Relaxed point defects in ScInS2 (P63/mmc)

Each is one defect in a periodic cell, named by the atoms that it adds and removes. Nearby atoms may have rearranged, and its site needn't be the most stable one. Unless it was free, the lattice is the bulk crystal's, which may come from another functional.

S in place of one In atom (In13S29Sc14, charge +2, atomic moments summing to 0.7 μB), relaxed in r2SCAN:
56
Lattice="7.4757 6.4742 0 -1.8689 9.7112 0 0 0 14.8899" pbc="T T T"
Sc 3.683 6.509 0.027
Sc 5.609 9.901 0.077
S 0.033 2.241 1.346
S 1.813 5.418 1.313
S 1.919 11.965 1.317
S 5.647 5.493 1.369
S 0.086 8.715 1.363
S 3.768 8.73 1.407
S 5.631 12.038 1.365
In 3.72 4.376 3.334
In 5.653 7.67 3.411
In 0.107 10.84 3.676
In 5.641 14.07 3.751
In 0.072 4.347 4.016
In 1.909 7.532 4.019
In 3.776 10.865 3.952
S 0.119 2.19 6.026
S 5.729 5.34 5.985
S 3.787 8.679 6.018
S 1.865 5.366 6.117
S 0.126 8.597 6.071
S 1.986 11.82 6.107
S 5.707 11.845 6.089
Sc 3.864 6.439 7.377
Sc -1.787 9.702 7.427
Sc 1.976 3.163 7.505
Sc 5.7 9.641 7.451
Sc 1.932 9.693 7.513
Sc 3.841 12.975 7.481
Sc 0.061 6.473 7.582
S 5.68 7.501 8.764
S 3.823 4.3 8.85
S 2.043 7.507 8.926
S 0.083 10.765 8.938
S 5.694 14.051 8.936
S 0.029 4.285 9.098
S 3.976 10.76 9.137
In 5.632 5.082 10.942
In 2.788 8.849 11.122
In 5.904 10.474 11.128
In 1.995 5.321 11.194
In -0.299 8.923 11.205
In 1.747 11.887 11.174
S 5.407 7.965 11.477
S -0.06 4.408 13.219
S 3.866 10.862 13.269
S 3.764 4.404 13.42
S 1.957 7.612 13.391
S 0.046 10.847 13.352
S 5.659 14.161 13.354
S 5.587 7.725 13.551
Sc 1.916 3.276 14.779
Sc -0.019 6.589 14.79
Sc 1.927 9.796 14.83
Sc 3.798 13.048 14.763
Sc -1.727 9.765 14.854

Sc in place of one S atom (In14S27Sc15, charge +1, atomic moments summing to 1.2 μB), loosely relaxed in r2SCAN:
56
Lattice="7.4757 6.4742 0 -1.8689 9.7112 0 0 0 14.8899" pbc="T T T"
S 1.818 5.204 1.232
S 5.578 5.376 1.227
S 1.688 11.878 1.246
S 5.51 11.823 1.345
S -0.129 8.582 1.37
S 3.685 8.57 1.394
Sc 1.425 2.96 2.377
In 5.999 7.645 2.876
In 5.755 13.95 3.49
In 4.341 4.92 3.767
In 2.379 7.402 3.77
In 3.543 11.198 3.76
In -0.02 5.018 4.111
In -0.063 10.616 4.471
S 3.651 8.607 6.045
S -0.027 2.117 6.083
S 1.799 5.354 6.135
S -0.066 8.617 6.082
S 1.789 11.823 6.121
S 5.55 11.821 6.084
S 5.555 5.356 6.179
Sc 5.532 9.646 7.438
Sc 1.8 3.197 7.541
Sc -0.057 6.42 7.538
Sc 3.685 6.47 7.487
Sc 7.397 6.453 7.528
Sc 1.846 9.66 7.525
Sc 3.687 12.927 7.526
S -0.081 4.273 8.939
S 1.811 7.51 8.945
S 5.536 7.546 8.921
S 3.708 10.732 8.92
S 3.696 4.289 8.986
S -0.051 10.744 8.964
S 5.562 13.976 8.958
In 1.777 5.402 11.012
In 1.853 11.783 10.971
In -0.104 2.099 11.118
In 5.629 5.432 11.066
In 5.544 11.785 11.122
In -0.017 8.569 11.163
In 3.691 8.587 11.206
S 3.837 4.368 13.215
S -0.071 10.672 13.332
S 5.575 13.948 13.345
S -0.155 4.246 13.376
S 1.8 7.503 13.415
S 5.594 7.574 13.443
S 3.644 10.704 13.431
Sc 1.944 3.266 14.362
Sc 5.583 16.048 14.713
Sc -0.07 6.397 14.838
Sc 3.703 6.464 14.761
Sc 5.464 9.708 14.824
Sc 3.676 12.902 14.764
Sc 1.75 9.624 14.863

Sc in place of one S atom (In14S27Sc15, charge +3), loosely relaxed in r2SCAN:
56
Lattice="7.4757 6.4742 0 -1.8689 9.7112 0 0 0 14.8899" pbc="T T T"
S 3.705 8.606 1.346
S 1.879 11.845 1.33
S 1.928 5.297 1.435
S 5.628 5.457 1.439
S -0.038 8.676 1.408
S 5.562 11.764 1.441
Sc 0.02 3.89 1.837
In 5.862 7.796 2.889
In -0.212 10.987 2.931
In 1.906 7.666 3.947
In 3.843 4.254 3.952
In 3.576 10.741 3.951
In 5.6 14.126 4.002
In -0.017 4.148 4.658
S 1.86 5.334 6.04
S -0.013 2.106 6.148
S 5.61 5.336 6.07
S -0.005 8.578 6.071
S 3.727 8.611 6.078
S 1.865 11.826 6.095
S 5.607 11.805 6.057
Sc 1.887 3.142 7.534
Sc 0.005 6.466 7.52
Sc 3.768 6.455 7.478
Sc 5.58 9.633 7.545
Sc 1.864 9.664 7.499
Sc 3.695 12.915 7.516
Sc 5.614 16.102 7.5
S 0.009 4.274 8.899
S 1.888 7.477 8.939
S 5.609 7.488 8.949
S 5.61 13.948 8.95
S 3.738 4.306 8.96
S -0.019 10.722 8.968
S 3.728 10.756 8.99
In 1.798 5.333 11.011
In 1.829 11.836 11
In 5.695 11.779 11.016
In 0.005 2.166 11.094
In 5.674 5.369 11.107
In 3.727 8.55 11.058
In 0.031 8.555 11.19
S 3.91 4.371 13.339
S 3.61 10.855 13.32
S 1.855 7.489 13.427
S 5.611 7.504 13.414
S -0.034 10.717 13.382
S 5.634 13.978 13.45
S -0.002 4.137 13.845
Sc 2.188 3.181 14.558
Sc 5.284 9.674 14.593
Sc 0.032 6.541 14.847
Sc 3.767 6.471 14.838
Sc 1.819 9.669 14.806
Sc 5.597 16.107 14.776
Sc 3.753 12.956 14.871

Sc in place of one S atom (In14S27Sc15, charge +5), loosely relaxed in r2SCAN:
56
Lattice="7.4757 6.4742 0 -1.8689 9.7112 0 0 0 14.8899" pbc="T T T"
Sc 1.756 9.642 0.001
S 1.773 11.894 1.322
S 1.932 5.275 1.43
S 5.656 5.334 1.409
S -0.073 8.544 1.415
S 3.717 8.625 1.391
S 5.558 11.688 1.458
Sc 0.06 3.841 1.745
In 5.578 14.048 3.627
In 3.818 4.252 3.655
In 1.872 7.569 3.747
In 3.638 10.767 3.678
In 5.673 7.591 4.062
In -0.061 10.86 4.088
In -0.003 4.324 4.597
S 1.864 5.384 5.988
S 5.624 5.446 5.974
S 3.778 8.635 5.976
S -0.006 8.687 5.964
S 5.598 11.848 5.986
S 1.824 11.862 6.008
S -0.004 2.163 6.101
Sc 0.008 6.502 7.431
Sc 3.772 6.502 7.435
Sc 1.855 9.709 7.443
Sc 3.719 12.973 7.414
Sc 1.915 3.229 7.524
Sc 5.56 9.718 7.517
Sc 5.611 16.139 7.51
S 0.011 4.34 8.837
S 3.772 4.348 8.899
S 1.882 7.528 8.856
S 5.607 7.554 8.899
S -0.003 10.771 8.905
S 3.717 10.829 8.906
S 5.604 13.97 8.88
In 1.805 5.385 10.891
In 5.67 11.771 10.909
In 1.803 11.865 10.933
In 3.708 8.574 11.043
In -0.002 2.188 11.137
In 5.706 5.425 11.051
In 0.061 8.566 11.225
S 3.997 4.441 13.278
S 3.479 10.836 13.29
S -0.093 10.657 13.439
S 5.658 13.829 13.387
S 1.893 7.475 13.453
S 5.66 7.501 13.486
S -0.008 3.932 14.031
Sc 2.316 3.175 14.389
Sc 5.127 9.68 14.551
Sc 5.591 15.884 14.739
Sc 0.081 6.504 14.807
Sc 3.732 12.919 14.841
Sc 3.826 6.476 14.873

Sc in place of one S atom (In14S27Sc15, charge -1, atomic moments summing to 1.2 μB), relaxed in r2SCAN:
56
Lattice="7.4757 6.4742 0 -1.8689 9.7112 0 0 0 14.8899" pbc="T T T"
S 0.05 8.634 1.207
S 3.901 8.66 1.228
S 5.641 11.708 1.237
S 5.63 5.326 1.35
S 1.927 11.794 1.337
S 1.87 5.32 1.395
Sc 6.168 9.414 2.367
In 1.374 1.338 2.939
In 3.801 4.234 3.542
In 2.719 7.364 3.775
In -0.644 8.186 3.812
In -0.227 5.286 3.948
In 6.081 6.807 3.92
In 3.145 10.622 3.955
S -0.063 2.115 6.103
S 1.803 5.406 6.064
S 5.57 5.402 6.113
S 1.87 11.818 6.118
S 3.686 8.653 6.199
S 5.579 11.853 6.161
S 0.008 8.642 6.322
Sc 1.822 3.205 7.418
Sc 3.68 6.466 7.518
Sc 5.612 9.685 7.517
Sc 3.725 12.93 7.501
Sc -0.037 6.455 7.573
Sc 7.445 6.499 7.551
Sc 1.864 9.716 7.619
S 3.705 4.294 8.871
S 0.015 4.27 8.955
S 1.854 7.51 9.032
S 5.561 7.523 8.99
S -0.029 10.822 8.979
S 3.743 10.81 9.029
S 5.565 14.012 9.011
In 5.646 11.844 11.015
In 0.016 2.154 11.098
In 5.561 5.338 11.13
In 3.746 8.574 11.086
In 1.773 11.94 11.124
In 1.937 5.327 11.194
In 0.012 8.627 11.231
S 3.624 10.854 13.201
S 5.643 7.423 13.344
S 0.134 4.259 13.369
S 3.754 4.274 13.437
S 1.921 7.488 13.386
S -0.018 10.782 13.429
S 5.638 13.951 13.364
Sc 5.526 9.746 14.41
Sc 1.943 3.204 14.849
Sc 0.047 6.405 14.812
Sc 3.777 6.403 14.847
Sc 1.921 9.69 14.752
Sc 3.77 12.885 14.823
Sc 5.608 16.063 14.758

Sc in place of one S atom (In14S27Sc15, charge -3), relaxed in r2SCAN:
56
Lattice="7.4757 6.4742 0 -1.8689 9.7112 0 0 0 14.8899" pbc="T T T"
S 0.309 8.503 1.182
S 2.116 11.743 1.237
S 2.152 5.347 1.252
S 5.865 5.293 1.319
S 3.978 8.635 1.314
S 5.841 11.765 1.407
In 0.276 2.208 2.059
Sc 5.405 9.945 3.224
In 2.538 3.416 3.509
In -0.284 9.492 3.635
In 6.15 6.682 3.652
In 0.12 6.302 3.773
In 3.166 7.188 3.781
In 2.471 10.46 3.816
S 5.823 11.628 6.027
S 0.235 1.957 6.141
S 5.836 5.243 6.144
S 2.08 5.219 6.179
S 3.942 8.48 6.219
S 2.073 11.649 6.249
S 0.248 8.447 6.297
Sc 2.055 3.048 7.533
Sc 0.217 6.261 7.544
Sc 3.975 6.276 7.537
Sc 5.866 9.521 7.496
Sc 3.987 12.757 7.454
Sc -1.656 9.531 7.55
Sc 2.091 9.524 7.646
S 0.217 4.133 8.988
S 3.997 4.132 8.968
S 5.832 7.38 9.001
S 4.02 10.641 8.993
S 5.814 13.812 8.98
S 2.105 7.337 9.064
S 0.216 10.637 9.069
In 2.121 5.201 11.116
In 5.882 5.244 11.095
In 2.138 11.746 11.12
In 5.849 11.696 11.146
In 0.211 2.035 11.226
In 0.214 8.472 11.172
In 4.036 8.502 11.17
S 2.162 7.429 13.316
S 0.24 10.698 13.312
S 4.027 10.707 13.34
S 0.252 4.172 13.407
S 4.056 4.226 13.365
S 5.9 7.457 13.411
S 5.858 13.862 13.367
Sc 2.136 9.632 14.714
Sc 2.182 3.153 14.76
Sc 4.034 6.348 14.805
Sc 0.289 6.357 14.768
Sc -1.602 9.551 14.797
Sc 5.858 9.621 14.813
Sc 3.997 12.835 14.852

Sc in place of one S atom (In14S27Sc15, charge +2, atomic moments summing to 0.7 μB), loosely relaxed in r2SCAN:
56
Lattice="7.4757 6.4742 0 -1.8689 9.7112 0 0 0 14.8899" pbc="T T T"
S 1.932 11.832 1.338
S 1.938 5.309 1.421
S 5.626 5.455 1.434
S 3.646 8.601 1.351
S -0.041 8.667 1.404
S 5.572 11.784 1.431
Sc 0.022 3.778 1.747
In 5.846 7.819 2.808
In -0.185 10.992 2.892
In 3.815 4.277 3.916
In 1.915 7.694 3.91
In 3.601 10.736 3.918
In 5.585 14.152 3.977
In -0.023 4.128 4.607
S 1.859 5.329 6.044
S 5.606 5.331 6.08
S -0.004 8.579 6.084
S 3.72 8.608 6.095
S 1.87 11.821 6.104
S 5.609 11.803 6.06
S -0.01 2.102 6.156
Sc 1.891 3.143 7.534
Sc 0.006 6.458 7.516
Sc 3.765 6.45 7.481
Sc 5.581 9.634 7.542
Sc 1.86 9.665 7.509
Sc 3.697 12.911 7.518
Sc 5.611 16.1 7.503
S 0.009 4.271 8.901
S 1.886 7.472 8.947
S 5.607 7.489 8.95
S 3.742 4.306 8.968
S -0.024 10.722 8.97
S 3.731 10.757 9.002
S 5.612 13.94 8.953
In 1.799 5.327 11.023
In 5.695 11.778 11.022
In 1.815 11.853 11.035
In 5.686 5.387 11.14
In 3.731 8.554 11.084
In 0.002 2.18 11.153
In 0.023 8.564 11.205
S 3.915 4.382 13.333
S 3.606 10.851 13.305
S 1.844 7.487 13.415
S 5.609 7.514 13.421
S -0.041 10.737 13.389
S 5.649 13.993 13.446
S 0.003 4.115 13.853
Sc 2.2 3.201 14.623
Sc 5.279 9.678 14.647
Sc 3.747 6.456 14.839
Sc 1.807 9.672 14.795
Sc 5.595 16.13 14.79
Sc 0.028 6.516 14.861
Sc 3.786 12.943 14.865

Sc in place of one S atom (In14S27Sc15, charge +4, atomic moments summing to 0.5 μB), loosely relaxed in r2SCAN:
56
Lattice="7.4757 6.4742 0 -1.8689 9.7112 0 0 0 14.8899" pbc="T T T"
Sc 1.748 9.69 0.026
Sc 3.749 12.907 0.011
S 1.758 11.925 1.337
S 1.955 5.298 1.397
S -0.086 8.61 1.441
S 3.665 8.575 1.436
S 5.61 5.439 1.469
S 5.568 11.711 1.507
Sc 0.071 3.83 1.74
In 5.95 7.807 2.736
In 3.82 4.293 3.792
In 1.918 7.547 3.831
In 3.647 10.745 3.9
In 5.558 14.068 3.873
In -0.07 10.84 4.062
In -0.003 4.244 4.593
S 1.853 5.352 6.036
S 5.608 5.361 6.023
S -0.013 8.638 6.009
S 3.723 8.628 6.022
S 5.603 11.82 6.006
S 0.002 2.132 6.102
S 1.825 11.835 6.062
Sc 3.769 6.473 7.432
Sc 0.006 6.474 7.486
Sc 1.867 9.672 7.487
Sc 5.553 9.657 7.499
Sc 3.709 12.959 7.469
Sc 5.586 16.117 7.493
Sc 1.881 3.181 7.554
S -0.015 4.304 8.873
S 3.754 4.321 8.946
S 1.882 7.492 8.901
S 5.598 7.522 8.912
S -0.027 10.738 8.945
S 3.73 10.78 8.936
S 5.607 13.957 8.909
In 1.793 5.364 10.916
In 1.837 11.82 10.94
In 5.665 11.773 10.976
In -0.011 2.163 11.093
In 5.719 5.405 11.067
In 3.723 8.573 11.079
In 0.041 8.555 11.272
S 4.02 4.421 13.293
S -0.076 10.693 13.427
S 3.556 10.833 13.38
S 1.855 7.525 13.457
S 5.627 7.511 13.453
S 5.631 13.907 13.451
S -0.006 4.051 13.944
Sc 2.289 3.225 14.406
Sc 5.225 9.649 14.654
Sc 3.766 6.478 14.825
Sc 5.591 16.005 14.784
Sc 0.048 6.544 14.863

Sc in place of one S atom (In14S27Sc15, charge -2, atomic moments summing to 0.5 μB), relaxed in r2SCAN:
56
Lattice="7.4757 6.4742 0 -1.8689 9.7112 0 0 0 14.8899" pbc="T T T"
Sc 4.009 12.827 0.002
S 2.156 5.309 1.25
S 0.334 8.489 1.219
S 4.005 8.602 1.334
S 2.134 11.743 1.31
S 5.889 5.291 1.353
S 5.867 11.741 1.453
In 0.274 2.252 2.08
Sc 5.364 9.944 3.224
In 2.568 3.624 3.539
In -0.337 9.773 3.6
In 6.058 6.691 3.705
In -0.142 6.744 3.85
In 3.053 6.988 3.789
In 2.493 10.296 3.846
S 5.829 11.605 5.966
S 0.239 1.939 6.125
S 5.838 5.241 6.108
S 2.083 5.215 6.183
S 3.936 8.46 6.18
S 2.058 11.655 6.165
S 0.244 8.439 6.278
Sc 3.984 12.747 7.402
Sc 2.054 3.039 7.519
Sc 0.225 6.254 7.534
Sc 3.97 6.274 7.531
Sc -1.657 9.527 7.546
Sc 5.862 9.501 7.468
Sc 2.099 9.519 7.612
S 4.009 4.106 8.939
S 4.016 10.636 8.944
S 5.805 13.793 8.949
S 0.209 4.121 8.971
S 5.828 7.369 8.989
S 0.235 10.623 9.043
S 2.108 7.335 9.053
In 2.141 5.188 11.106
In 5.898 5.216 11.092
In 2.157 11.724 11.078
In 0.232 2.01 11.224
In 0.228 8.454 11.182
In 4.047 8.499 11.157
In 5.845 11.686 11.151
S 2.18 7.423 13.339
S 0.266 10.674 13.34
S 0.272 4.162 13.406
S 4.087 4.208 13.382
S 5.929 7.436 13.428
S 4.038 10.705 13.375
S 5.87 13.854 13.394
Sc 2.216 3.129 14.746
Sc 0.305 6.348 14.781
Sc 4.051 6.339 14.81
Sc -1.57 9.536 14.824
Sc 2.16 9.627 14.753
Sc 5.865 9.609 14.796

Sc in place of one S atom (In14S27Sc15, charge -4, atomic moments summing to 0.6 μB), relaxed in r2SCAN:
56
Lattice="7.4757 6.4742 0 -1.8689 9.7112 0 0 0 14.8899" pbc="T T T"
S 2.153 5.344 1.244
S 0.306 8.493 1.156
S 2.118 11.74 1.223
S 5.858 5.29 1.31
S 3.965 8.635 1.288
S 5.843 11.783 1.386
In 0.268 2.174 2.016
Sc 5.406 9.962 3.167
In 2.45 3.449 3.526
In 6.157 6.714 3.634
In -0.28 9.416 3.643
In 0.179 6.279 3.783
In 3.179 7.256 3.779
In 2.446 10.5 3.799
S 5.831 11.63 6.045
S 0.235 1.952 6.141
S 2.088 5.222 6.204
S 5.83 5.229 6.166
S 3.94 8.474 6.24
S 0.252 8.444 6.312
S 2.082 11.649 6.264
Sc 2.059 3.046 7.533
Sc -1.657 9.527 7.55
Sc 5.87 9.519 7.499
Sc 3.993 12.758 7.47
Sc 0.215 6.259 7.551
Sc 3.979 6.274 7.555
Sc 2.094 9.525 7.656
S 0.22 4.13 8.992
S 3.995 4.128 8.993
S 5.841 7.381 9.016
S 4.027 10.637 9.006
S 5.819 13.817 9
S 2.104 7.338 9.081
S 0.211 10.635 9.075
In 2.12 5.201 11.127
In 5.889 5.245 11.11
In 2.142 11.739 11.128
In 0.216 2.04 11.229
In 0.216 8.478 11.177
In 4.034 8.496 11.183
In 5.859 11.693 11.155
S 4.055 4.229 13.349
S 2.163 7.423 13.307
S 0.231 10.7 13.303
S 4.029 10.698 13.325
S 0.26 4.166 13.401
S 5.895 7.456 13.381
S 5.856 13.858 13.356
Sc 2.131 9.638 14.699
Sc 2.182 3.155 14.765
Sc 0.279 6.347 14.763
Sc 4.033 6.35 14.804
Sc -1.609 9.563 14.795
Sc 5.864 9.617 14.813
Sc 3.996 12.84 14.841

Sc in place of one In atom (In13S28Sc15, charge +2), loosely relaxed in r2SCAN:
56
Lattice="7.4757 6.4742 0 -1.8689 9.7112 0 0 0 14.8899" pbc="T T T"
Sc 3.741 12.943 0.049
S -0.002 2.165 1.381
S 1.872 5.389 1.401
S 5.617 5.421 1.434
S -0.011 8.632 1.397
S 3.739 8.646 1.404
S 5.622 11.849 1.432
S 1.837 11.869 1.43
In 1.862 7.568 3.564
In -0.013 4.303 3.691
In 3.703 4.328 3.668
In 5.629 7.573 3.683
In -0.022 10.821 3.695
In 3.74 10.781 3.669
In 5.612 14.061 3.66
S 0.002 2.158 6.036
S 1.841 5.393 6.039
S 5.583 5.42 6.023
S 3.74 8.608 6.035
S 0.013 8.655 6.036
S 1.856 11.835 6.023
S 5.637 11.876 6.02
Sc 1.923 3.244 7.39
Sc 3.68 6.424 7.447
Sc -0.005 6.546 7.445
Sc 5.567 9.745 7.376
Sc 5.594 16.133 7.386
Sc 1.934 9.68 7.453
Sc 3.739 12.943 7.453
S 3.741 4.309 8.87
S 1.874 7.546 8.895
S 3.743 10.777 8.867
S 5.614 14.026 8.867
S -0.001 4.207 9.026
S 5.701 7.607 9.017
S -0.098 10.848 9.039
Sc -0.009 2.156 10.34
In 5.58 5.282 11.296
In 1.97 5.45 11.299
In 0.011 8.519 11.295
In 3.646 8.682 11.299
In 1.98 11.896 11.297
In 5.523 11.943 11.303
S 0.006 4.281 13.318
S 5.635 7.559 13.329
S -0.018 10.795 13.323
S 1.875 7.548 13.449
S 3.76 4.307 13.463
S 3.739 10.799 13.46
S 5.598 14.013 13.459
Sc 0.001 0.02 14.839
Sc 1.854 3.229 14.835
Sc 5.62 9.699 14.838
Sc 0.004 6.436 14.861
Sc 3.768 6.494 14.868
Sc 1.84 9.727 14.868

Sc in place of one In atom (In13S28Sc15, charge +1, atomic moments summing to 0.7 μB), relaxed in r2SCAN:
56
Lattice="7.4757 6.4742 0 -1.8689 9.7112 0 0 0 14.8899" pbc="T T T"
Sc 3.696 12.937 0.014
S -0.03 2.165 1.312
S 1.79 5.372 1.316
S -0.035 8.615 1.282
S 3.674 8.65 1.337
S 1.783 11.817 1.341
S 5.582 5.407 1.407
S 5.611 11.814 1.365
In 1.78 7.555 3.211
In 3.661 10.813 3.322
In -0.037 4.299 3.605
In 5.636 14.074 3.808
In 3.632 4.385 4.025
In 5.56 7.65 3.985
In -0.005 10.775 4.027
S 5.636 5.436 6.011
S 5.686 11.856 6.043
S 0.036 2.15 6.106
S 1.878 5.38 6.11
S 3.781 8.639 6.086
S -0.012 8.673 6.12
S 1.817 11.862 6.058
Sc 3.789 12.924 7.418
Sc 1.9 3.274 7.544
Sc 0.01 6.489 7.495
Sc 3.766 6.498 7.496
Sc 1.915 9.695 7.482
Sc 5.622 9.715 7.507
Sc 0.008 0.013 7.563
S 3.816 4.317 8.86
S 1.898 7.566 8.894
S 3.75 10.804 8.883
S 5.603 14 8.884
S 0.017 4.231 9.122
S 5.688 7.614 9.054
S -0.043 10.83 9.133
Sc 0.436 2.264 11.075
In 2.054 5.297 11.127
In 3.658 8.642 11.135
In 5.645 5.429 11.193
In 0.03 8.402 11.193
In 5.487 11.939 11.182
In 2.045 12.064 11.163
S -0.027 4.192 13.161
S -0.118 10.824 13.153
S 5.584 7.535 13.317
S 1.855 7.525 13.398
S 3.716 10.793 13.412
S 5.545 14.004 13.422
S 3.732 4.296 13.455
Sc 1.82 3.202 14.785
Sc 3.74 6.439 14.831
Sc -0.034 6.461 14.751
Sc 7.391 6.467 14.836
Sc 1.838 9.71 14.759
Sc 5.6 9.678 14.766

In in place of one S atom (In15S27Sc14, charge +1), loosely relaxed in r2SCAN:
56
Lattice="7.4757 6.4742 0 -1.8689 9.7112 0 0 0 14.8899" pbc="T T T"
S 5.643 5.458 1.342
S -0.117 8.715 1.295
S 3.712 8.739 1.299
S 1.809 11.939 1.343
S 5.55 11.877 1.349
S 1.836 5.401 1.389
In 0.628 1.658 2.295
In 5.735 14.06 3.418
In 3.715 4.399 3.496
In 3.962 10.645 3.541
In 2.595 7.568 3.763
In 0.801 10.139 4.015
In 5.799 7.352 4.062
In -0.071 4.235 4.223
S 1.771 5.405 6.004
S 5.553 5.469 6.04
S 1.769 11.861 6.046
S -0.11 2.181 6.139
S -0.097 8.687 6.121
S 5.571 11.864 6.056
S 3.679 8.693 6.17
Sc 3.669 12.952 7.407
Sc 1.819 3.253 7.484
Sc -0.059 6.497 7.469
Sc 3.668 6.512 7.483
Sc 7.402 6.489 7.548
Sc 1.792 9.746 7.547
Sc 5.533 9.756 7.568
S 3.704 4.337 8.872
S -0.025 4.358 8.924
S 1.8 7.555 8.938
S 5.522 14.016 8.915
S 5.522 7.555 8.969
S -0.07 10.828 8.978
S 3.666 10.867 8.962
In 5.556 5.396 11.009
In 1.801 11.938 11.05
In 1.815 5.419 11.133
In -0.026 8.633 11.093
In 5.587 11.857 11.063
In -0.058 2.217 11.187
In 3.685 8.629 11.2
S 3.675 10.847 13.344
S 5.588 13.976 13.338
S 3.736 4.399 13.393
S 1.826 7.573 13.41
S 5.579 7.63 13.418
S -0.042 10.847 13.355
S -0.03 4.303 13.452
Sc 5.568 16.092 14.609
Sc 1.93 3.326 14.735
Sc 5.463 9.82 14.734
Sc -0.01 6.46 14.846
Sc 1.799 9.762 14.799
Sc 3.701 12.992 14.821
Sc 3.705 6.541 14.855

In in place of one S atom (In15S27Sc14, charge +3), loosely relaxed in r2SCAN:
56
Lattice="7.4757 6.4742 0 -1.8689 9.7112 0 0 0 14.8899" pbc="T T T"
S 1.875 5.362 1.392
S 5.658 5.418 1.384
S -0.05 8.637 1.387
S 3.759 8.673 1.391
S 5.59 11.814 1.372
S 1.819 11.923 1.372
In 0.026 2.184 2.274
In 3.738 4.295 3.433
In 3.744 10.807 3.438
In 5.576 14.037 3.405
In 1.863 7.568 3.453
In -0.006 4.366 4.336
In 5.572 7.541 4.314
In 0.027 10.768 4.323
S 1.828 5.366 5.968
S 5.62 5.455 5.976
S 3.786 8.628 5.971
S -0.009 8.692 5.98
S 5.645 11.831 5.977
S 1.814 11.85 5.975
S -0.007 2.164 6.106
Sc 0.014 6.469 7.442
Sc 3.738 6.499 7.435
Sc 1.867 9.703 7.45
Sc 3.747 12.948 7.375
Sc 1.896 3.252 7.521
Sc 5.576 9.73 7.528
Sc 5.608 16.159 7.53
S 3.792 4.324 8.841
S 0.013 4.344 8.894
S 5.583 7.542 8.896
S 1.87 7.551 8.854
S 0.026 10.773 8.897
S 3.714 10.835 8.867
S 5.59 13.983 8.856
In 5.64 5.394 11.02
In 5.617 11.823 11.033
In 1.84 11.886 11.024
In 1.868 5.422 11.132
In 0.041 8.618 11.175
In 3.727 8.584 11.18
In 0.002 2.149 11.255
S 3.795 4.38 13.37
S 1.869 7.554 13.441
S 3.661 10.807 13.362
S 5.628 13.958 13.368
S 0.001 4.265 13.454
S 5.643 7.579 13.459
S -0.043 10.807 13.453
Sc 2.017 3.331 14.695
Sc 5.454 9.793 14.7
Sc 5.608 16.016 14.708
Sc 3.735 12.948 14.833
Sc 0.023 6.432 14.851
Sc 3.761 6.519 14.861
Sc 1.815 9.717 14.857

In in place of one S atom (In15S27Sc14, charge -1), loosely relaxed in r2SCAN:
56
Lattice="7.4757 6.4742 0 -1.8689 9.7112 0 0 0 14.8899" pbc="T T T"
S 1.89 5.433 1.288
S 5.58 5.466 1.306
S -0.017 8.613 1.297
S 3.73 8.723 1.308
S 1.804 11.937 1.323
S 5.574 11.914 1.31
In 0.257 2.035 2.379
In 0.199 4.737 3.457
In 4.201 4.124 3.625
In 0.413 10.155 3.745
In 2.142 7.305 3.773
In 3.57 10.497 3.787
In 5.787 13.603 3.77
In 5.492 7.216 3.87
S -0.073 2.179 6.119
S 1.838 5.421 6.103
S 5.551 5.487 6.108
S -0.079 8.667 6.116
S 3.693 8.678 6.136
S 1.823 11.882 6.076
S 5.553 11.896 6.118
Sc 1.804 3.246 7.45
Sc -0.043 6.491 7.494
Sc 3.672 6.51 7.529
Sc 7.426 6.542 7.516
Sc 1.814 9.746 7.518
Sc 5.59 9.736 7.505
Sc 3.692 12.977 7.472
S 3.699 4.339 8.943
S -0.021 4.353 8.942
S 3.693 10.842 8.948
S 5.555 14.047 8.95
S 1.815 7.586 8.979
S 5.553 7.585 8.973
S -0.028 10.832 8.954
In 5.601 5.443 11.044
In 1.827 5.419 11.107
In 1.842 11.899 11.052
In 5.592 11.875 11.051
In -0.033 8.697 11.155
In 3.735 8.664 11.203
In -0.024 2.202 11.258
S 1.857 7.601 13.343
S -0.018 4.31 13.412
S 3.733 4.38 13.355
S 5.635 7.63 13.414
S -0.042 10.838 13.4
S 3.724 10.834 13.378
S 5.587 14.059 13.364
Sc 1.916 3.324 14.75
Sc -0.009 6.5 14.796
Sc 3.746 6.559 14.805
Sc 1.835 9.748 14.815
Sc 5.549 9.793 14.82
Sc 3.716 12.996 14.807
Sc 5.607 16.156 14.797

In in place of one S atom (In15S27Sc14, charge -3), loosely relaxed in r2SCAN:
56
Lattice="7.4757 6.4742 0 -1.8689 9.7112 0 0 0 14.8899" pbc="T T T"
Sc 5.599 9.74 0.034
S 5.541 5.417 1.204
S 1.912 11.887 1.241
S 1.876 5.46 1.314
S -0.013 8.63 1.296
S 3.644 8.66 1.261
S 5.56 11.975 1.266
In 0.03 2.152 2.156
In -0.069 4.686 3.374
In 5.307 7.34 3.388
In 0.407 10.59 3.4
In 4.386 4.413 3.79
In 1.906 7.319 3.771
In 3.496 10.48 3.806
In 5.809 13.704 3.841
S -0.024 2.166 6.112
S 1.879 5.401 6.1
S -0.03 8.634 6.112
S 5.59 5.396 6.224
S 3.717 8.648 6.155
S 1.888 11.878 6.156
S 5.571 11.894 6.166
Sc -0.003 0.039 7.496
Sc 1.84 3.223 7.452
Sc -0.004 6.478 7.497
Sc 3.717 6.476 7.534
Sc 1.851 9.719 7.519
Sc 5.626 9.703 7.491
Sc 3.719 12.945 7.57
S 0.009 4.324 8.934
S 3.708 4.326 9.009
S 1.85 7.56 8.992
S 5.6 7.568 8.97
S -0.008 10.806 8.957
S 3.735 10.782 9.005
S 5.617 14.036 9.002
In 1.807 5.382 11.119
In 5.612 5.463 11.109
In -0.018 8.689 11.122
In 5.651 11.844 11.133
In 1.827 11.862 11.145
In 3.767 8.64 11.157
In -0.02 2.2 11.322
S 3.685 4.342 13.32
S 1.841 7.572 13.293
S 3.748 10.794 13.331
S 5.624 14.071 13.324
S -0.016 4.297 13.442
S 5.622 7.622 13.412
S -0.054 10.839 13.385
Sc 3.696 6.505 14.745
Sc 3.718 12.981 14.717
Sc -0.017 6.511 14.783
Sc 1.842 9.738 14.756
Sc 1.864 3.261 14.886
Sc 7.456 6.508 14.859
